Relaxed structures from a DFT study of gaseous SnBr3I; name: tribromoiodotin

They can include metastable forms and fragments. An ion may have rearranged or come apart. Learned potentials proposed many of the starting structures.

The neutral form of SnBr3I (3 Br, 1 I and 1 Sn atoms, singlet), relaxed in ωB97X-D3(BJ):
5
pbc="F F F"
Sn 0.011 -0.001 -0.005
Br 0.621 -2.348 0.114
Br 0.152 0.721 -2.319
Br 1.613 1.279 1.296
I -2.397 0.348 0.914

The cation of SnBr3I (3 Br, 1 I and 1 Sn atoms, charge +1, doublet), relaxed in ωB97X-D3(BJ):
5
pbc="F F F"
Sn 0.089 0.263 -0.206
Br 0.868 -2.052 0.178
Br -1.035 0.588 -2.275
Br 1.575 1.944 0.576
I -1.497 -0.743 1.727

The anion of SnBr3I (3 Br, 1 I and 1 Sn atoms, charge -1, doublet), relaxed in ωB97X-D3(BJ):
5
pbc="F F F"
Sn -0.041 0.161 0.204
Br 0.635 -2.288 0.181
Br 0.174 0.721 -2.267
Br 2.098 1.299 1.208
I -2.866 0.106 0.674
